Relaxed structures: P63/mmc Ti(10-11) on Pm-3n Nb3Te(110)

5 cells of Ti(10-11) on 2 of Nb3Te(110), with [1-543] along [1-11]; the film is strained by +1.4% and −0.6% in the plane and −0.4% along its normal. The learned potential PET-MAD placed the film on the substrate, for up to three pairs of terminations. DFT then relaxed up to 6 Å on each side of the interface, with the rest of the substrate held and the rest of the film rigid, and the same atoms of each slab alone.

The interface (Nb48Te16Ti60), relaxed in r2SCAN+rVV10:
124
Lattice="5.2535 7.4296 0 -5.2535 7.4296 0 0 0 40.32" pbc="T T F"
Te 0.001 0.013 6.914
Te 0.001 7.442 6.914
Te -2.631 11.133 6.918
Te 2.622 11.133 6.918
Nb -0.004 4.557 7.889
Nb -2.624 6.591 7.89
Nb 2.63 6.591 7.89
Nb -0.004 11.987 7.889
Nb -1.311 1.857 8.831
Nb 1.315 1.858 8.833
Nb -1.311 9.287 8.831
Nb 1.315 9.288 8.833
Nb -2.626 4.691 9.672
Nb 2.628 4.691 9.672
Nb -0.001 6.457 9.669
Nb -0.001 13.887 9.669
Te 0.001 3.717 10.635
Te -2.627 7.431 10.635
Te 2.627 7.431 10.635
Te 0.001 11.147 10.635
Nb 0 0.93 11.534
Nb 0 8.36 11.534
Nb -2.626 10.214 11.534
Nb 2.627 10.214 11.534
Nb -3.94 5.572 12.474
Nb -1.313 5.572 12.474
Nb 1.313 5.572 12.474
Nb 3.94 5.572 12.474
Nb 0 2.786 13.402
Nb -2.627 8.358 13.402
Nb 2.627 8.358 13.402
Nb 0 10.216 13.402
Te 0 0 14.331
Te -2.627 3.715 14.331
Te 2.627 3.715 14.331
Te 0 7.43 14.331
Nb 0 4.644 15.26
Nb -2.627 6.501 15.26
Nb 2.627 6.501 15.26
Nb 0 12.073 15.26
Nb -3.936 9.286 16.18
Nb -1.31 9.295 16.197
Nb 1.307 9.294 16.179
Nb 3.937 9.286 16.186
Nb 2.637 4.648 17.116
Nb -2.639 4.654 17.111
Nb 0.004 6.512 17.119
Nb 0.003 13.921 17.11
Te 0 3.71 18.037
Te -2.628 7.437 18.054
Te 2.631 7.423 18.058
Te -0.005 11.127 18.113
Nb 0.012 0.926 19.001
Nb -0.02 8.36 19.01
Nb -2.634 10.227 19.004
Nb 2.629 10.184 18.969
Nb -1.307 5.557 19.865
Nb 1.32 5.564 19.902
Nb 1.311 12.982 19.913
Nb -1.312 13.001 19.957
Nb 0.051 2.828 20.792
Nb -2.627 8.302 20.787
Nb 2.616 8.315 20.832
Ti -0.13 10.175 20.922
Nb 2.488 11.095 21.723
Ti 0.076 7.324 21.83
Ti -5.164 7.543 21.849
Ti 2.638 3.867 21.908
Ti -0.094 4.739 22.513
Ti -2.524 6.16 22.55
Ti -0.04 12.29 22.505
Ti 2.8 6.63 22.698
Ti -1.374 2.089 23.078
Ti -1.61 8.829 23.183
Ti 1.193 2.54 23.805
Ti 1.267 8.887 23.848
Ti -4.057 7.199 24.439
Ti 1.566 11.666 24.454
Ti 1.492 5.374 24.584
Ti -0.85 6.865 24.738
Ti -1.198 10.487 24.78
Ti -1.007 4.132 24.953
Ti -0.978 13.018 25.007
Ti 3.969 8.323 25.102
Ti -2.707 8.545 26.49
Ti -2.777 5.665 26.608
Ti 2.507 10.117 26.63
Ti 2.478 4.122 26.727
Ti 2.433 7.01 26.682
Ti 0.105 2.613 27.035
Ti 0.105 5.585 27.035
Ti 0.105 8.557 27.035
Ti 0.105 11.529 27.035
Ti 0.105 14.501 27.035
Ti -1.531 4.099 28.853
Ti 3.723 5.585 28.853
Ti -1.531 7.071 28.853
Ti 3.723 8.556 28.853
Ti -1.531 10.042 28.853
Ti 1.312 4.104 29.252
Ti -3.941 5.59 29.252
Ti 1.312 7.076 29.252
Ti -3.941 8.562 29.252
Ti 1.312 10.048 29.252
Ti -0.342 2.613 31.044
Ti -0.342 5.585 31.044
Ti 4.911 7.071 31.044
Ti -0.342 8.557 31.044
Ti -0.342 11.528 31.044
Ti -2.721 4.111 31.499
Ti 2.533 5.597 31.499
Ti -2.721 7.083 31.499
Ti 2.533 8.569 31.499
Ti -2.721 10.055 31.499
Ti 0.776 1.133 33.109
Ti 0.776 4.105 33.109
Ti 0.776 7.077 33.109
Ti 0.776 10.049 33.109
Ti 0.776 13.02 33.109
Ti -1.622 2.63 33.524
Ti -1.622 5.602 33.524
Ti 3.631 7.088 33.524
Ti -1.622 8.574 33.524
Ti -1.622 11.546 33.524

The strained slab of P63/mmc Ti(10-11) alone (Ti60), relaxed in r2SCAN+rVV10:
60
Lattice="5.2535 7.4296 0 -5.2535 7.4296 0 0 0 25.6" pbc="T T F"
Ti 0.098 1.163 7.146
Ti 0.098 4.135 7.146
Ti 0.098 7.106 7.146
Ti 0.098 10.078 7.146
Ti 0.098 13.05 7.146
Ti -2.238 5.618 7.572
Ti 3.016 7.103 7.572
Ti -2.238 8.589 7.572
Ti 3.016 10.075 7.572
Ti -2.238 11.561 7.572
Ti 1.258 2.647 9.259
Ti 1.258 5.619 9.259
Ti -3.996 7.105 9.259
Ti 1.258 8.591 9.259
Ti 1.258 11.563 9.259
Ti -1.118 4.131 9.683
Ti -1.118 7.103 9.683
Ti 4.136 8.588 9.683
Ti -1.118 10.075 9.683
Ti -1.118 13.046 9.683
Ti 2.511 4.131 11.499
Ti -2.742 5.617 11.499
Ti 2.511 7.103 11.499
Ti -2.742 8.588 11.499
Ti 2.511 10.074 11.499
Ti 0.111 2.645 11.891
Ti 0.111 5.617 11.891
Ti 0.111 8.589 11.891
Ti 0.111 11.56 11.891
Ti 0.111 14.532 11.891
Ti -1.525 4.13 13.709
Ti 3.729 5.616 13.709
Ti -1.525 7.102 13.709
Ti 3.729 8.588 13.709
Ti -1.525 10.074 13.709
Ti 1.318 4.136 14.108
Ti -3.936 5.622 14.108
Ti 1.318 7.107 14.108
Ti -3.935 8.593 14.108
Ti 1.318 10.079 14.108
Ti -0.337 2.645 15.9
Ti -0.337 5.616 15.9
Ti 4.917 7.102 15.9
Ti -0.337 8.588 15.9
Ti -0.337 11.56 15.9
Ti -2.715 4.143 16.355
Ti 2.539 5.629 16.355
Ti -2.715 7.115 16.355
Ti 2.539 8.601 16.355
Ti -2.715 10.087 16.355
Ti 0.782 1.165 17.965
Ti 0.782 4.136 17.965
Ti 0.782 7.108 17.965
Ti 0.782 10.08 17.965
Ti 0.782 13.052 17.965
Ti -1.616 2.662 18.38
Ti -1.616 5.634 18.38
Ti 3.637 7.12 18.38
Ti -1.617 8.605 18.38
Ti -1.616 11.577 18.38

The interface (Nb48Te16Ti60), relaxed in r2SCAN+rVV10:
124
Lattice="5.2535 7.4296 0 -5.2535 7.4296 0 0 0 40.32" pbc="T T F"
Te -0.001 0.01 6.581
Te -0.001 7.44 6.581
Nb -2.628 6.71 7.591
Nb 2.625 6.71 7.591
Nb 0 4.583 7.668
Nb 0 12.013 7.668
Nb -1.308 1.865 8.557
Nb 1.312 1.864 8.557
Nb -1.308 9.294 8.557
Nb 1.312 9.294 8.557
Nb -2.627 4.687 9.256
Nb 2.627 4.687 9.256
Nb -0.001 6.452 9.348
Nb -0.001 13.881 9.348
Te -2.627 7.42 10.349
Te 2.627 7.42 10.349
Te 0.001 3.719 10.361
Te 0.001 11.148 10.361
Nb 0 0.928 11.233
Nb 0 8.357 11.233
Nb -2.626 10.228 11.214
Nb 2.628 10.228 11.214
Nb -3.94 5.572 12.171
Nb -1.313 5.572 12.171
Nb 1.313 5.572 12.171
Nb 3.94 5.572 12.171
Nb 0 2.786 13.099
Nb -2.627 8.358 13.099
Nb 2.627 8.358 13.099
Nb 0 10.216 13.099
Te 0 0 14.028
Te -2.627 3.715 14.028
Te 2.627 3.715 14.028
Te 0 7.43 14.028
Nb 0 4.644 14.957
Nb -2.627 6.501 14.957
Nb 2.627 6.501 14.957
Nb 0 12.073 14.957
Nb -3.941 9.284 15.885
Nb -1.317 9.284 15.883
Nb 1.312 9.285 15.887
Nb 3.937 9.283 15.881
Nb -2.628 4.639 16.795
Nb 2.623 4.642 16.795
Nb -0.006 6.499 16.811
Nb -0.002 13.931 16.812
Te -0.006 3.719 17.756
Te -2.631 7.423 17.761
Te 2.622 7.427 17.756
Te -0.005 11.153 17.752
Nb -0.003 0.924 18.697
Nb -0.008 8.36 18.691
Nb -2.632 10.208 18.657
Nb 2.621 10.205 18.659
Nb -3.963 5.607 19.62
Nb -1.297 5.603 19.638
Nb 1.288 5.611 19.631
Nb 3.949 5.606 19.626
Nb -0.013 2.776 20.515
Nb -2.64 8.321 20.505
Nb 2.631 8.314 20.51
Nb -0.023 10.2 20.504
Te 2.634 3.739 21.449
Te -2.613 3.772 21.462
Ti -0.021 7.407 21.542
Ti -0.018 14.772 21.556
Ti 2.636 6.505 22.333
Ti 0.061 4.729 22.401
Ti -2.575 6.495 22.352
Ti -0.002 12.137 22.431
Ti -4.009 9.153 22.883
Ti 1.218 9.239 22.906
Ti 3.857 9.22 23.139
Ti -1.434 9.265 23.209
Ti -2.772 4.367 24.33
Ti 2.468 3.771 24.456
Ti -0.443 14.121 24.469
Ti -0.311 7.367 24.585
Ti 2.143 6.36 24.927
Ti -3.039 7.205 24.89
Ti -0.092 11.027 25.02
Ti 2.033 9.121 25.115
Ti -0.142 4.681 25.174
Ti 0.234 1.944 25.311
Ti -1.782 9.227 26.454
Ti 3.529 7.764 26.946
Ti -1.769 3.306 26.96
Ti -1.757 6.366 27.004
Ti -1.742 12.329 26.95
Ti 1.064 3.382 27.346
Ti 1.064 6.354 27.346
Ti -4.189 7.84 27.346
Ti 1.064 9.326 27.346
Ti 1.064 12.297 27.346
Ti -0.572 1.896 29.164
Ti -0.572 4.867 29.164
Ti -0.572 7.839 29.164
Ti -0.572 10.811 29.164
Ti -0.572 13.783 29.164
Ti 2.271 4.873 29.564
Ti -2.982 6.359 29.564
Ti 2.271 7.845 29.564
Ti -2.982 9.33 29.564
Ti 2.271 10.816 29.564
Ti 0.617 3.382 31.356
Ti 0.617 6.354 31.356
Ti -4.637 7.839 31.356
Ti 0.617 9.325 31.356
Ti 0.617 12.297 31.356
Ti -1.761 4.88 31.811
Ti 3.492 6.366 31.811
Ti -1.761 7.852 31.811
Ti 3.492 9.338 31.811
Ti -1.762 10.824 31.811
Ti 1.735 4.874 33.421
Ti -3.518 6.36 33.421
Ti 1.735 7.845 33.421
Ti -3.518 9.331 33.421
Ti 1.735 10.817 33.421
Ti -0.663 3.399 33.836
Ti -0.663 6.371 33.836
Ti 4.59 7.857 33.836
Ti -0.663 9.342 33.836
Ti -0.663 12.314 33.836
